Relaxed structures: Au5Sn with Ga on 2 of 4 Sn sites

The cell and atoms relaxed within their starting symmetry. The learned potential PET-MAD chose the sites of any additives.

The crystal (Au20Ga2Sn2), relaxed in r2SCAN:
{"group": "C2", "cell": {"a": 11.362, "b": 9.92, "c": 8.954, "beta": 121.73}, "sites": [["Au", "4c", 0.0036, 0.4994, 0.6636], ["Au", "4c", 0.0044, 0.7515, 0.1667], ["Au", "4c", 0.005, 0.0198, 0.6655], ["Au", "4c", 0.0056, 0.263, 0.1646], ["Au", "4c", 0.2392, 0.5699, 0.3247], ["Au", "4c", 0.2405, 0.5763, 0.9963], ["Au", "4c", 0.2414, 0.3232, 0.8246], ["Au", "4c", 0.2452, 0.3265, 0.5051], ["Au", "4c", 0.246, 0.8262, 0.8375], ["Au", "4c", 0.2475, 0.0801, 0.3344], ["Ga", "2a", 0, 0.5049, 0], ["Ga", "2b", 0, 0.2558, 0.5], ["Sn", "2a", 0, 0.0057, 0], ["Sn", "2b", 0, 0.7617, 0.5]]}
